Relaxed structures from a DFT study of the MnP-type NiSi(010) / 3.5 F atoms per nm² / MnP-type NiSi(010) junction

They can include metastable forms and reference structures, such as a clean host or a free molecule. Learned potentials proposed many of the starting structures, and made any amorphous part.

One of the parted halves (1 F, 24 Ni and 24 Si atoms), relaxed in r2SCAN with the first 24 atoms held:
49
Lattice="7.5598 0 0 0.6485 7.5319 0 0 0 36" pbc="T T F"
Si 1.579 0.156 6.5
Si 6.043 0.783 6.5
Ni 2.607 2.285 6.5
Ni 0.377 3.708 6.5
Si 5.683 3.922 6.5
Si 2.587 4.549 6.5
Ni 6.711 6.051 6.5
Ni 4.481 7.474 6.5
Ni 0 0 8.172
Si 4.123 1.502 8.172
Si 1.027 2.13 8.172
Ni 6.333 2.343 8.172
Ni 4.104 3.766 8.172
Si 0.668 5.268 8.172
Si 5.131 5.896 8.172
Ni 2.878 6.109 8.172
Si 1.579 0.156 9.844
Si 6.043 0.783 9.844
Ni 2.607 2.285 9.844
Ni 0.377 3.708 9.844
Si 5.683 3.922 9.844
Si 2.587 4.549 9.844
Ni 6.711 6.051 9.844
Ni 4.481 7.474 9.844
Ni 7.557 0.007 11.495
Si 4.111 1.503 11.527
Si 1.045 2.119 11.538
Ni 6.331 2.339 11.519
Ni 4.093 3.764 11.504
Si 0.677 5.279 11.499
Si 5.117 5.911 11.509
Ni 2.872 6.12 11.495
Ni 0.383 3.719 13.138
Si 5.707 3.959 13.136
Ni 6.712 6.056 13.137
Si 1.589 0.149 13.198
Si 6.025 0.761 13.186
Si 2.555 4.518 13.157
Ni 4.492 7.497 13.203
Ni 2.598 2.251 13.256
Ni 6.29 2.397 14.623
Ni 4.096 3.802 14.631
Ni 7.525 0.027 14.702
Si 5.08 5.809 14.74
Ni 2.852 6.091 14.664
Si 0.924 2.087 14.785
Si 0.728 5.311 14.774
Si 4.183 1.562 14.871
F 3.828 0.999 16.337

One of the parted halves (1 F, 30 Ni and 30 Si atoms), relaxed in r2SCAN with the first 24 atoms held:
61
Lattice="7.5598 0 0 0.6485 7.5319 0 0 0 36" pbc="T T F"
Si 4.088 1.479 24.635
Si 0.992 2.107 24.635
Ni 6.298 2.32 24.635
Ni 4.069 3.743 24.635
Si 0.632 5.245 24.635
Si 5.096 5.873 24.635
Ni 2.842 6.086 24.635
Ni 8.173 7.509 24.635
Si 1.544 0.133 26.307
Si 6.007 0.76 26.307
Ni 2.571 2.262 26.307
Ni 0.342 3.685 26.307
Si 5.648 3.899 26.307
Si 2.552 4.526 26.307
Ni 6.675 6.028 26.307
Ni 4.446 7.451 26.307
Si 4.088 1.479 27.979
Si 0.992 2.107 27.979
Ni 6.298 2.32 27.979
Ni 4.069 3.743 27.979
Si 0.632 5.245 27.979
Si 5.096 5.873 27.979
Ni 2.842 6.086 27.979
Ni 8.173 7.509 27.979
F 2.81 4.914 15.097
Si 5.675 3.913 16.503
Si 2.447 4.221 16.506
Ni 6.598 5.982 16.634
Ni 0.316 3.623 16.663
Si 5.204 0.411 17.425
Si 1.037 2.047 17.979
Ni 6.274 2.266 17.995
Ni 4.028 3.696 17.977
Si 0.691 5.337 17.957
Ni 7.477 0.036 18.086
Si 4.969 5.751 18.07
Ni 2.791 6.066 18.21
Si 1.581 0.202 19.616
Ni 0.337 3.695 19.606
Si 5.639 3.813 19.623
Ni 4.499 7.447 19.552
Si 6.007 0.786 19.732
Ni 2.561 2.251 19.708
Si 2.543 4.449 19.686
Ni 6.647 6.013 19.669
Si 4.083 1.449 21.264
Si 0.98 2.118 21.309
Ni 4.074 3.726 21.333
Si 0.62 5.242 21.277
Si 5.071 5.87 21.286
Ni 2.83 6.081 21.279
Ni 8.179 7.515 21.309
Ni 6.299 2.333 21.365
Si 1.552 0.129 22.963
Si 5.995 0.748 22.985
Ni 2.576 2.255 22.962
Ni 0.345 3.689 22.976
Si 5.649 3.916 22.982
Si 2.548 4.529 22.966
Ni 6.677 6.019 22.96
Ni 4.449 7.442 22.968

One of the parted halves (2 F, 24 Ni and 24 Si atoms), relaxed in r2SCAN with the first 24 atoms held:
50
Lattice="7.5598 0 0 0.6485 7.5319 0 0 0 36" pbc="T T F"
Si 1.579 0.156 6.5
Si 6.043 0.783 6.5
Ni 2.607 2.285 6.5
Ni 0.377 3.708 6.5
Si 5.683 3.922 6.5
Si 2.587 4.549 6.5
Ni 6.711 6.051 6.5
Ni 4.481 7.474 6.5
Ni 0 0 8.172
Si 4.123 1.502 8.172
Si 1.027 2.13 8.172
Ni 6.333 2.343 8.172
Ni 4.104 3.766 8.172
Si 0.668 5.268 8.172
Si 5.131 5.896 8.172
Ni 2.878 6.109 8.172
Si 1.579 0.156 9.844
Si 6.043 0.783 9.844
Ni 2.607 2.285 9.844
Ni 0.377 3.708 9.844
Si 5.683 3.922 9.844
Si 2.587 4.549 9.844
Ni 6.711 6.051 9.844
Ni 4.481 7.474 9.844
Ni 0.007 0.009 11.523
Si 4.105 1.513 11.51
Si 1.044 2.134 11.535
Ni 6.339 2.345 11.513
Ni 4.09 3.767 11.5
Si 0.681 5.254 11.519
Si 5.106 5.898 11.488
Ni 2.867 6.116 11.495
Si 5.982 0.764 13.144
Si 5.736 3.968 13.113
Ni 6.71 6.06 13.09
Si 1.609 0.179 13.189
Ni 0.408 3.705 13.223
Si 2.56 4.511 13.165
Ni 4.485 7.489 13.163
Ni 2.595 2.25 13.253
Ni 7.503 0.057 14.602
Ni 6.279 2.377 14.581
Ni 4.128 3.794 14.584
Ni 2.853 6.112 14.637
Si 0.712 5.373 14.738
Si 5.082 5.812 14.704
Si 4.183 1.555 14.835
Si 0.936 2.096 14.865
F 3.853 0.982 16.297
F 1.453 2.462 16.34

One of the parted halves (30 Ni and 30 Si atoms), relaxed in r2SCAN with the first 24 atoms held:
60
Lattice="7.5598 0 0 0.6485 7.5319 0 0 0 36" pbc="T T F"
Si 4.088 1.479 24.635
Si 0.992 2.107 24.635
Ni 6.298 2.32 24.635
Ni 4.069 3.743 24.635
Si 0.632 5.245 24.635
Si 5.096 5.873 24.635
Ni 2.842 6.086 24.635
Ni 8.173 7.509 24.635
Si 1.544 0.133 26.307
Si 6.007 0.76 26.307
Ni 2.571 2.262 26.307
Ni 0.342 3.685 26.307
Si 5.648 3.899 26.307
Si 2.552 4.526 26.307
Ni 6.675 6.028 26.307
Ni 4.446 7.451 26.307
Si 4.088 1.479 27.979
Si 0.992 2.107 27.979
Ni 6.298 2.32 27.979
Ni 4.069 3.743 27.979
Si 0.632 5.245 27.979
Si 5.096 5.873 27.979
Ni 2.842 6.086 27.979
Ni 8.173 7.509 27.979
Si 5.626 3.94 16.486
Ni 7.807 3.619 16.611
Ni 6.565 5.993 16.638
Si 2.381 3.756 16.811
Si 5.17 0.421 17.442
Si 0.676 5.324 17.928
Si 0.953 2.004 17.971
Ni 6.253 2.273 17.996
Ni 7.446 0.014 18.093
Ni 4.099 3.666 18.084
Si 4.958 5.752 18.091
Ni 2.772 6.063 18.198
Si 1.574 0.185 19.61
Ni 2.546 2.249 19.648
Ni 0.345 3.695 19.613
Ni 4.49 7.452 19.552
Si 5.998 0.792 19.743
Si 5.678 3.829 19.677
Si 2.536 4.465 19.686
Ni 6.65 6.016 19.677
Si 4.064 1.459 21.256
Si 0.994 2.12 21.295
Ni 4.066 3.729 21.317
Si 0.624 5.245 21.282
Si 5.068 5.881 21.291
Ni 2.829 6.086 21.296
Ni 8.182 7.516 21.305
Ni 6.303 2.325 21.384
Si 1.55 0.136 22.966
Si 5.989 0.743 22.992
Ni 2.576 2.255 22.965
Ni 0.347 3.688 22.971
Si 5.644 3.916 22.978
Si 2.548 4.525 22.971
Ni 6.676 6.019 22.959
Ni 4.447 7.445 22.969
